Relaxed structures from a DFT study of an O vacancy near the interface of orthorhombic Hf0.5Zr0.5O2(100) on amorphous SiO2

They can include metastable forms and reference structures, such as a clean host or a free molecule. Learned potentials proposed many of the starting structures, and made any amorphous part.

A periodic cell (Hf25O173Si37Zr25, charge +2), relaxed in r2SCAN:
260
Lattice="11.3069 0 0 0.0483 11.343 0 0 0 25.8547" pbc="T T T"
O 9.733 8.003 0.029
O 2.947 6.054 0.054
O 11.247 10.27 0.064
O 6.765 1.085 0.161
O 9.383 1.855 0.219
O 4.994 7.694 0.221
O 0.432 6.831 0.267
O 7.327 8.885 0.294
O 4.956 4.172 0.359
O 2.513 10.968 0.371
Zr 9.17 4.167 0.948
Zr 2.433 1.872 0.983
Hf 1.176 5.059 1.009
Hf 3.602 9.339 1.071
Zr 11.329 8.603 1.23
Zr 4.66 5.883 1.281
Zr 6.867 10.713 1.324
Hf 5.912 2.817 1.362
Hf 8.26 7.414 1.413
Hf 10.504 0.611 1.459
O 4.272 1.64 1.789
O 10.965 3.744 1.828
O 8.831 10.777 1.762
O 6.614 6.233 1.858
O 1.918 8.476 1.862
O 7.693 3.341 2.394
O 5.32 10.093 2.402
O 0.96 1.1 2.47
O 2.041 3.4 2.475
O 3.121 5.584 2.554
O 8.918 5.623 2.581
O 9.918 7.95 2.58
O 4.198 7.895 2.657
O 11.061 10.25 2.705
O 6.495 1.039 2.75
O 0.692 6.2 2.912
O 5.278 4.093 2.973
O 7.499 8.722 2.967
O 3.031 10.748 3.029
O 9.801 1.666 3.086
Zr 4.609 0.532 3.643
Zr 0.266 2.874 3.634
Zr 7.075 5.141 3.648
Zr 2.447 7.359 3.625
Zr 9.289 9.719 3.747
Hf 7.964 1.836 4.022
Hf 3.431 4.103 4.002
Hf 10.312 6.329 4.035
Hf 5.672 8.605 3.971
Hf 1.282 10.903 4
O 3.518 2.022 4.462
O 10.35 4.271 4.519
O 5.84 6.548 4.47
O 1.265 8.812 4.495
O 8.115 11.133 4.532
O 0.519 1.301 5.037
O 7.307 3.576 5.044
O 5.084 10.355 5.032
O 2.778 5.829 5.084
O 9.584 8.11 5.073
O 1.69 3.579 5.238
O 8.478 5.851 5.223
O 6.193 1.317 5.34
O 3.956 8.101 5.267
O 10.736 10.399 5.285
O 4.697 4.272 5.708
O 0.213 6.544 5.715
O 6.981 8.832 5.676
O 2.503 11.108 5.72
O 9.185 2.039 5.754
Zr 2.318 1.828 6.3
Zr 9.113 4.102 6.31
Zr 4.586 6.358 6.287
Zr 0.089 8.648 6.288
Zr 6.863 10.912 6.301
Hf 10.375 0.652 6.622
Hf 8.129 7.445 6.605
Hf 3.666 9.697 6.624
Hf 5.859 2.899 6.667
Hf 1.373 5.149 6.663
O 6.434 6.255 7.118
O 1.94 8.581 7.14
O 4.15 1.756 7.192
O 10.962 3.995 7.168
O 8.691 10.852 7.183
O 0.835 1.146 7.604
O 7.625 3.452 7.721
O 3.148 5.68 7.691
O 9.9 7.971 7.654
O 5.414 10.251 7.661
O 8.782 5.707 7.85
O 11.047 10.231 7.837
O 4.285 8.001 7.886
O 6.54 1.174 7.995
O 2.007 3.409 7.951
O 7.516 8.581 8.345
O 9.771 1.769 8.432
O 5.236 3.973 8.433
O 0.758 6.281 8.351
O 3.076 10.836 8.389
Zr 6.935 5.241 8.927
Zr 2.516 7.444 8.893
Zr 9.225 9.758 8.896
Zr 4.756 0.659 8.974
Zr 0.185 2.906 8.963
Hf 1.227 10.835 9.149
Hf 10.211 6.439 9.185
Hf 5.704 8.722 9.308
Hf 7.938 1.949 9.361
Hf 3.428 4.057 9.375
O 5.685 6.626 9.711
O 1.212 8.774 9.66
O 10.294 4.375 9.816
O 3.542 1.986 10.019
O 8.299 11.297 10.003
O 0.65 1.224 10.111
O 9.599 8.173 10.249
O 2.735 5.847 10.283
O 5.189 10.488 10.251
O 7.295 3.72 10.421
O 8.4 6.003 10.414
O 10.716 10.399 10.372
O 1.595 3.57 10.638
O 3.888 8.24 10.608
O 6.199 1.473 10.667
O 11.309 6.567 11.026
O 7.016 8.962 10.979
O 4.663 4.315 11.087
O 2.242 10.82 11.15
O 9.165 2.228 11.158
Zr 0.134 8.682 11.436
Zr 2.176 1.55 11.52
Zr 9.037 4.304 11.495
Zr 4.454 6.43 11.491
Hf 9.974 0.428 11.668
Zr 6.739 10.97 11.705
Hf 8.227 7.577 11.85
Hf 1.237 5.296 11.867
Hf 5.899 3.043 12.127
O 6.388 6.418 12.193
O 1.796 8.223 12.355
Hf 3.304 9.51 12.384
O 10.867 4.025 12.495
O 0.256 1.495 12.61
O 8.474 11.112 12.629
O 2.998 5.83 12.884
O 9.88 8.216 12.895
O 3.427 0.931 12.997
O 8.781 5.826 13.015
O 11.013 10.358 12.961
O 5.15 10.354 13.1
O 6.048 1.253 13.184
O 1.894 3.285 13.259
O 7.442 3.817 13.251
O 4.604 7.75 13.261
Si 0.277 2.899 13.376
O 4.526 3.399 13.603
Si 6.108 7.269 13.618
O 7.307 8.306 13.595
Si 4.76 0.459 13.797
O 0.78 5.84 13.813
Si 10.343 9.315 13.996
Si 7.803 5.166 14.149
O 2.646 9.84 14.295
Si 3.149 3.502 14.387
Si 2.253 6.112 14.373
O 6.496 6.037 14.654
O 11.027 2.727 14.839
O 0.224 8.706 14.891
O 9.227 9.691 15.132
O 2.879 4.864 15.21
O 2.454 7.414 15.304
Si 1.793 8.893 15.258
O 4.645 0.525 15.431
O 2.811 2.322 15.457
O 8.698 4.982 15.495
O 0.342 0.291 15.965
Si 11.093 1.811 16.144
Si 3.993 1.702 16.353
Si 8.998 8.936 16.519
O 9.559 1.554 16.575
O 5.09 2.887 16.562
O 9.445 7.389 16.552
Si 9.385 5.752 16.739
O 1.563 9.488 16.822
O 10.798 5.045 17.097
O 7.513 9.176 17.144
Si 0.467 10.588 17.19
O 0.577 2.665 17.262
O 7.489 2.694 17.554
O 10.073 9.893 17.623
Si 6.012 3.223 17.828
O 3.444 1.347 17.857
Si 8.845 1.983 17.944
Si 11.112 3.807 18.116
O 8.581 5.46 18.098
O 6.032 4.794 18.163
O 0.577 0.136 18.527
Si 6.955 8.765 18.648
O 9.806 3.02 18.733
O 6.839 7.192 18.727
O 8.562 0.602 18.774
Si 7.203 5.654 18.865
O 5.477 2.401 19.114
Si 9.247 10.509 19.097
Si 4.031 1.718 19.337
O 0.689 4.296 19.345
O 5.539 9.222 19.286
O 8.162 9.419 19.536
O 1.259 6.888 19.628
O 1.325 9.539 19.877
O 4.261 0.311 20.086
Si 0.558 10.914 20.061
O 10.289 10.621 20.299
O 3.235 2.65 20.417
O 7.429 5.23 20.406
Si 1.155 5.435 20.356
Si 1.734 8.145 20.536
O 3.34 8.216 20.55
Si 4.857 8.694 20.685
O 2.633 5.118 20.908
O 5.083 4.342 21.145
O 1.056 0.547 21.187
Si 3.554 3.921 21.419
O 5.649 7.471 21.377
Si 4.553 0.07 21.646
Si 6.548 4.725 21.642
O 0.186 5.563 21.646
O 4.989 9.88 21.791
O 0.946 8.042 21.951
O 5.868 0.98 22.11
O 7.27 3.311 22.121
O 3.323 0.517 22.525
Si 1.725 0.744 22.652
Si 6.993 1.888 22.659
Si 0.449 6.708 22.781
O 6.512 5.684 22.928
O 3.437 3.71 23.028
Si 5.625 7.053 22.956
O 1.43 2.225 23.204
O 4.159 6.826 23.559
O 1.692 6.368 23.731
O 10.426 6.82 23.676
O 1.241 10.97 23.691
O 7.995 1.39 23.754
O 6.35 8.218 23.813
Si 2.566 2.933 24.183
Si 2.89 7.044 24.604
O 3.386 1.812 24.984
O 2.735 8.561 25.128
Si 7.975 1.908 25.334
Si 10.246 6.477 25.273
Si 5.959 8.718 25.288
Si 1.184 11.112 25.295
O 1.92 3.644 25.531
O 10.742 4.848 25.536
O 7.504 3.421 25.573
O 5.283 10.149 25.623
O 0.636 1.243 25.794
O 8.68 5.926 25.811

A periodic cell (Hf25O173Si37Zr25), relaxed in r2SCAN:
260
Lattice="11.3069 0 0 0.0483 11.343 0 0 0 25.8547" pbc="T T T"
O 11.232 10.23 0.008
O 6.78 1.021 0.063
O 9.342 1.826 0.218
O 2.901 5.967 0.153
O 4.98 7.608 0.222
O 7.297 8.803 0.233
O 4.943 4.1 0.347
O 0.376 6.754 0.287
O 2.495 10.885 0.363
Zr 9.133 4.074 0.902
Zr 2.44 1.817 0.955
Hf 1.113 4.955 0.953
Hf 3.594 9.249 1.022
Zr 11.317 8.573 1.176
Zr 6.857 10.669 1.223
Hf 5.955 2.737 1.287
Zr 4.671 5.791 1.288
Hf 10.486 0.58 1.41
Hf 8.257 7.364 1.384
O 4.288 1.581 1.747
O 8.82 10.704 1.707
O 10.931 3.654 1.807
O 6.618 6.176 1.838
O 1.89 8.422 1.852
O 0.95 1.067 2.447
O 7.7 3.297 2.372
O 2.043 3.387 2.439
O 5.339 10.066 2.362
O 9.93 7.903 2.544
O 3.212 5.564 2.648
O 8.916 5.579 2.566
O 4.181 7.896 2.646
O 6.519 0.998 2.692
O 11.057 10.211 2.669
O 0.712 6.108 2.917
O 7.505 8.647 2.95
O 5.3 4.019 2.953
O 3.032 10.725 3.031
O 9.796 1.595 3.077
Zr 4.624 0.498 3.593
Zr 0.273 2.834 3.607
Zr 7.072 5.099 3.626
Zr 2.442 7.315 3.608
Zr 9.283 9.679 3.704
Hf 5.67 8.578 3.941
Hf 7.964 1.794 3.992
Hf 3.449 4.062 4.009
Hf 10.317 6.283 4.003
Hf 1.274 10.869 3.971
O 3.515 1.972 4.438
O 5.837 6.517 4.448
O 10.347 4.223 4.501
O 1.258 8.778 4.482
O 8.103 11.086 4.502
O 0.517 1.27 5.02
O 7.312 3.539 5.029
O 9.583 8.078 5.043
O 5.08 10.327 5.008
O 2.766 5.802 5.115
O 1.696 3.543 5.229
O 8.482 5.816 5.212
O 6.194 1.286 5.31
O 3.957 8.074 5.252
O 10.725 10.371 5.264
O 9.179 2.002 5.739
O 4.707 4.246 5.697
O 0.197 6.511 5.707
O 6.975 8.802 5.66
O 2.479 11.071 5.715
Zr 2.316 1.79 6.282
Zr 9.117 4.071 6.291
Zr 4.583 6.341 6.277
Zr 0.085 8.622 6.266
Zr 6.862 10.88 6.276
Hf 10.377 0.625 6.605
Hf 8.135 7.418 6.584
Hf 3.662 9.673 6.605
Hf 5.871 2.869 6.652
Hf 1.376 5.128 6.657
O 6.438 6.231 7.099
O 1.935 8.555 7.125
O 4.148 1.735 7.171
O 10.958 3.971 7.157
O 8.689 10.83 7.161
O 0.832 1.13 7.598
O 9.898 7.956 7.639
O 5.41 10.236 7.646
O 7.628 3.435 7.71
O 3.155 5.657 7.695
O 8.788 5.689 7.845
O 11.046 10.217 7.832
O 1.997 3.394 7.949
O 4.284 7.983 7.865
O 6.536 1.161 7.974
O 0.755 6.268 8.342
O 7.518 8.565 8.322
O 9.768 1.759 8.417
O 5.239 3.951 8.417
O 3.069 10.817 8.375
Zr 6.94 5.231 8.914
Zr 2.507 7.441 8.888
Zr 9.22 9.748 8.889
Zr 4.749 0.652 8.965
Zr 0.178 2.891 8.958
Hf 10.213 6.435 9.186
Hf 1.226 10.831 9.155
Hf 5.706 8.714 9.29
Hf 7.933 1.939 9.353
Hf 3.426 4.053 9.358
O 5.69 6.618 9.684
O 1.209 8.775 9.664
O 10.313 4.371 9.826
O 3.529 1.979 9.994
O 8.286 11.291 9.967
O 0.635 1.222 10.115
O 9.606 8.171 10.243
O 5.169 10.478 10.247
O 2.719 5.839 10.268
O 7.298 3.72 10.417
O 8.407 5.998 10.406
O 10.714 10.397 10.375
O 6.188 1.475 10.637
O 3.889 8.226 10.561
O 1.604 3.556 10.659
O 7.024 8.968 10.943
O 11.305 6.564 11.035
O 9.168 2.228 11.143
O 4.658 4.321 11.056
O 2.266 10.851 11.144
Zr 2.175 1.572 11.535
Zr 9.039 4.303 11.502
Zr 4.443 6.429 11.464
Zr 0.127 8.688 11.47
Hf 9.997 0.435 11.675
Zr 6.736 10.982 11.691
Hf 8.237 7.585 11.847
Hf 1.218 5.28 11.882
Hf 5.9 3.074 12.122
O 6.378 6.418 12.165
O 1.818 8.255 12.326
Hf 3.341 9.528 12.359
O 10.85 4.012 12.544
O 0.27 1.505 12.62
O 8.463 11.14 12.598
O 2.987 5.849 12.857
O 9.876 8.23 12.913
O 3.464 1.022 12.998
O 8.777 5.84 13.005
O 10.97 10.369 12.968
O 5.161 10.42 13.112
O 6.082 1.301 13.15
O 7.444 3.842 13.242
O 4.606 7.779 13.211
O 1.856 3.305 13.337
Si 0.243 2.881 13.451
O 7.285 8.332 13.539
O 4.516 3.463 13.582
Si 6.104 7.28 13.584
Si 4.793 0.539 13.806
O 0.778 5.89 13.802
Si 10.311 9.335 14.05
Si 7.811 5.186 14.159
O 2.683 9.902 14.221
Si 3.155 3.557 14.412
Si 2.254 6.175 14.352
O 6.49 6.062 14.629
O 10.896 2.642 14.867
O 0.274 8.775 14.866
O 2.888 4.94 15.199
O 2.495 7.492 15.238
Si 1.842 8.985 15.239
O 9.177 9.682 15.159
O 4.775 0.708 15.432
O 2.886 2.402 15.516
O 8.694 4.999 15.498
O 0.299 0.317 16.02
Si 10.995 1.789 16.242
Si 4.13 1.872 16.395
O 9.438 7.413 16.409
O 5.111 3.176 16.576
Si 9.394 5.829 16.717
Si 9.169 9.001 16.651
O 9.491 1.582 16.803
O 1.744 9.614 16.759
O 10.819 5.124 17.049
Si 0.482 10.535 17.207
O 0.547 2.715 17.251
O 10.418 9.682 17.438
O 7.533 3.138 17.471
O 7.789 9.24 17.518
Si 6.046 3.629 17.824
O 3.671 1.42 17.889
Si 8.748 2.28 18.06
Si 11.16 3.914 18.089
O 8.616 5.649 18.102
O 6.083 5.216 18.211
O 0.615 0.064 18.57
O 9.833 3.252 18.774
Si 7.348 5.888 19.036
Si 7.118 9.007 19.008
O 8.162 1.173 19.067
O 5.539 2.76 19.088
O 0.84 4.388 19.248
O 5.492 9.066 19.251
Si 4.24 1.841 19.367
O 7.394 7.459 19.387
O 1.333 6.941 19.684
O 7.761 10.108 20.03
O 4.69 0.497 20.124
O 0.545 9.401 20.09
Si 0.265 10.98 20.084
Si 1.278 5.462 20.341
Si 8.411 0.214 20.354
O 3.284 2.646 20.42
O 7.509 5.078 20.414
O 3.098 8.74 20.457
O 10.05 11.306 20.492
Si 1.554 8.267 20.589
Si 4.706 8.752 20.657
O 2.75 5.134 20.9
O 1.137 0.416 21.139
O 5.155 4.237 21.257
Si 3.611 3.893 21.444
O 5.216 7.38 21.366
O 0.275 5.495 21.621
Si 4.753 0.128 21.706
Si 6.678 4.505 21.671
O 5.073 9.892 21.749
O 7.408 3.112 22.057
O 1.065 7.942 22.103
Si 7.464 1.488 22.222
O 3.383 0.483 22.437
O 5.943 0.951 22.417
Si 1.793 0.645 22.581
O 6.567 5.649 22.829
Si 0.493 6.588 22.809
Si 5.531 6.906 22.893
O 3.372 3.689 23.039
O 1.43 2.109 23.169
O 8.223 1.312 23.673
O 4.157 6.576 23.666
O 10.433 6.713 23.655
O 6.242 8.108 23.743
O 1.32 10.888 23.664
O 1.663 6.176 23.828
Si 2.535 2.845 24.144
Si 2.877 6.887 24.646
O 3.352 1.736 24.973
O 2.721 8.425 25.122
Si 7.987 1.844 25.172
Si 5.922 8.616 25.228
Si 10.221 6.409 25.25
Si 1.19 11.063 25.251
O 7.496 3.35 25.539
O 1.887 3.562 25.5
O 10.717 4.767 25.507
O 5.245 10.049 25.578
O 0.634 1.187 25.77
O 8.666 5.865 25.796
O 9.714 7.953 25.837

A periodic cell (Hf25O173Si37Zr25, charge +2), relaxed in r2SCAN:
260
Lattice="11.3069 0 0 0.0483 11.343 0 0 0 25.8547" pbc="T T T"
O 9.721 7.979 0.023
O 2.921 6.021 0.096
O 11.25 10.242 0.055
O 6.775 1.039 0.163
O 9.387 1.843 0.239
O 4.98 7.658 0.214
O 0.406 6.796 0.279
O 7.31 8.847 0.256
O 4.945 4.14 0.368
O 2.513 10.944 0.399
Zr 2.433 1.849 0.986
Zr 9.157 4.139 0.957
Hf 1.149 5.016 0.996
Hf 3.597 9.314 1.091
Zr 11.324 8.579 1.224
Zr 4.66 5.853 1.289
Zr 6.869 10.666 1.327
Hf 5.912 2.786 1.367
Hf 8.25 7.396 1.407
Hf 10.511 0.586 1.46
O 4.271 1.612 1.791
O 10.952 3.711 1.831
O 8.838 10.748 1.752
O 6.611 6.211 1.861
O 1.906 8.448 1.875
O 7.697 3.315 2.398
O 5.317 10.075 2.411
O 0.965 1.082 2.472
O 2.04 3.392 2.464
O 3.155 5.569 2.596
O 8.914 5.604 2.58
O 9.913 7.928 2.576
O 6.499 1.013 2.748
O 4.195 7.883 2.661
O 11.067 10.227 2.704
O 0.697 6.163 2.915
O 7.491 8.719 2.944
O 5.288 4.056 2.979
O 3.033 10.72 3.039
O 9.805 1.633 3.092
Zr 4.615 0.513 3.645
Zr 0.269 2.854 3.637
Zr 2.446 7.335 3.63
Zr 7.074 5.12 3.653
Zr 9.293 9.701 3.743
Hf 7.967 1.815 4.022
Hf 3.436 4.084 4.013
Hf 10.315 6.308 4.032
Hf 5.67 8.589 3.975
Hf 1.284 10.883 4.004
O 3.515 2 4.46
O 10.347 4.249 4.516
O 5.843 6.532 4.471
O 1.266 8.793 4.501
O 8.115 11.111 4.53
O 0.522 1.284 5.039
O 7.31 3.557 5.048
O 5.085 10.338 5.038
O 2.776 5.814 5.104
O 9.586 8.093 5.068
O 1.692 3.563 5.236
O 8.48 5.835 5.221
O 6.196 1.3 5.338
O 3.959 8.085 5.27
O 10.736 10.383 5.285
O 4.702 4.258 5.71
O 0.209 6.526 5.716
O 6.987 8.816 5.669
O 2.501 11.091 5.726
O 9.186 2.022 5.755
Zr 2.322 1.812 6.301
Zr 9.118 4.087 6.31
Zr 4.588 6.345 6.292
Zr 0.092 8.633 6.287
Zr 6.868 10.896 6.3
Hf 10.38 0.639 6.623
Hf 8.135 7.431 6.603
Hf 3.669 9.684 6.627
Hf 5.867 2.884 6.668
Hf 1.379 5.137 6.666
O 6.438 6.244 7.117
O 1.943 8.567 7.141
O 4.155 1.742 7.189
O 10.967 3.981 7.165
O 8.695 10.84 7.181
O 0.839 1.135 7.608
O 7.631 3.441 7.724
O 3.156 5.666 7.701
O 9.903 7.962 7.652
O 5.418 10.24 7.663
O 8.787 5.697 7.846
O 11.051 10.22 7.839
O 2.014 3.398 7.946
O 4.289 7.99 7.888
O 6.546 1.164 7.993
O 7.52 8.573 8.341
O 9.776 1.758 8.432
O 5.243 3.961 8.431
O 0.764 6.273 8.35
O 3.08 10.824 8.391
Zr 6.941 5.234 8.925
Zr 2.52 7.439 8.896
Zr 9.228 9.751 8.897
Zr 4.761 0.652 8.973
Zr 0.191 2.897 8.96
Hf 10.216 6.434 9.182
Hf 1.231 10.829 9.151
Hf 5.709 8.717 9.308
Hf 7.943 1.942 9.361
Hf 3.434 4.054 9.371
O 5.692 6.621 9.71
O 1.219 8.77 9.664
O 10.299 4.37 9.809
O 3.545 1.98 10.012
O 8.302 11.291 10
O 0.652 1.217 10.115
O 9.606 8.168 10.246
O 2.743 5.844 10.284
O 5.192 10.484 10.254
O 7.302 3.717 10.424
O 8.405 6 10.407
O 10.721 10.393 10.375
O 1.6 3.567 10.624
O 3.896 8.236 10.61
O 6.205 1.472 10.664
O 11.316 6.566 11.023
O 7.022 8.961 10.973
O 4.668 4.31 11.084
O 9.172 2.225 11.156
O 2.253 10.819 11.153
Zr 0.14 8.678 11.44
Zr 2.188 1.549 11.515
Zr 9.047 4.303 11.489
Zr 4.464 6.428 11.491
Hf 9.986 0.428 11.669
Zr 6.748 10.971 11.704
Hf 8.233 7.577 11.842
Hf 1.249 5.296 11.858
Hf 5.916 3.05 12.127
O 6.396 6.413 12.195
O 1.805 8.228 12.357
Hf 3.316 9.512 12.389
O 10.88 4.026 12.481
O 0.267 1.497 12.614
O 8.483 11.111 12.626
O 3.006 5.837 12.881
O 9.877 8.225 12.89
O 3.443 0.942 12.993
O 8.797 5.831 12.999
O 11.017 10.364 12.967
O 5.16 10.365 13.11
O 6.068 1.261 13.178
O 1.914 3.296 13.231
O 7.462 3.823 13.257
O 4.616 7.752 13.263
Si 0.298 2.908 13.363
O 4.54 3.405 13.603
Si 6.12 7.268 13.619
O 7.316 8.308 13.588
Si 4.777 0.477 13.796
O 0.785 5.842 13.803
Si 10.338 9.32 13.997
Si 7.831 5.177 14.146
O 2.649 9.846 14.297
Si 3.155 3.51 14.374
Si 2.255 6.117 14.368
O 6.52 6.041 14.658
O 11.081 2.767 14.839
O 0.224 8.697 14.875
O 9.23 9.695 15.143
O 2.88 4.868 15.202
O 2.454 7.418 15.301
Si 1.787 8.896 15.251
O 4.676 0.575 15.43
O 2.798 2.324 15.436
O 8.751 5.024 15.48
O 0.317 0.311 15.977
Si 11.092 1.842 16.135
Si 3.994 1.743 16.341
O 9.535 1.638 16.507
O 5.03 2.987 16.543
Si 9.007 8.96 16.542
O 9.484 7.422 16.587
Si 9.413 5.782 16.744
O 1.544 9.492 16.812
O 10.821 5.074 17.126
O 7.511 9.158 17.158
Si 0.475 10.61 17.199
O 0.567 2.67 17.278
O 7.461 2.855 17.435
O 10.039 9.973 17.64
O 3.472 1.364 17.845
Si 8.78 2.084 17.848
Si 5.98 3.34 17.784
Si 11.107 3.817 18.128
O 8.573 5.469 18.073
O 6.006 4.907 18.165
O 0.671 0.138 18.53
O 8.398 0.699 18.622
O 9.766 3.05 18.698
Si 6.952 8.807 18.675
Si 7.229 5.683 18.888
O 6.985 7.247 18.895
Si 9.153 10.671 19.049
O 5.493 2.48 19.065
O 5.473 9.178 19.22
Si 4.076 1.743 19.314
O 0.689 4.262 19.372
O 8.089 9.588 19.553
O 1.298 6.841 19.654
O 0.866 9.396 19.852
Si 0.473 10.926 20.047
O 4.366 0.345 20.058
O 10.172 10.97 20.242
O 3.254 2.628 20.414
O 7.449 5.168 20.402
Si 1.181 5.394 20.382
Si 1.617 8.161 20.533
O 3.186 8.538 20.498
Si 4.768 8.741 20.639
O 2.664 5.089 20.924
O 1.143 0.408 21.189
O 5.112 4.278 21.177
O 5.409 7.434 21.336
Si 3.575 3.882 21.434
Si 4.632 0.089 21.619
Si 6.566 4.716 21.655
O 0.203 5.513 21.665
O 5.089 9.902 21.735
O 0.945 7.993 21.997
O 5.926 1.014 22.1
O 7.321 3.348 22.206
O 3.394 0.491 22.51
Si 1.791 0.672 22.652
Si 7.048 1.902 22.682
Si 0.438 6.657 22.806
O 6.496 5.743 22.883
Si 5.529 7.056 22.923
O 3.439 3.673 23.039
O 1.456 2.156 23.179
O 4.108 6.765 23.59
O 10.4 6.774 23.676
O 1.311 10.913 23.705
O 8.037 1.364 23.769
O 1.655 6.31 23.783
O 6.251 8.239 23.762
Si 2.562 2.886 24.179
Si 2.854 7.004 24.642
O 3.383 1.773 24.988
O 2.705 8.526 25.153
Si 7.982 1.873 25.349
Si 10.226 6.447 25.276
Si 5.925 8.694 25.27
Si 1.198 11.078 25.302
O 1.904 3.607 25.515
O 10.726 4.814 25.536
O 7.492 3.383 25.581
O 5.258 10.121 25.641
O 0.639 1.211 25.788
O 8.665 5.898 25.814
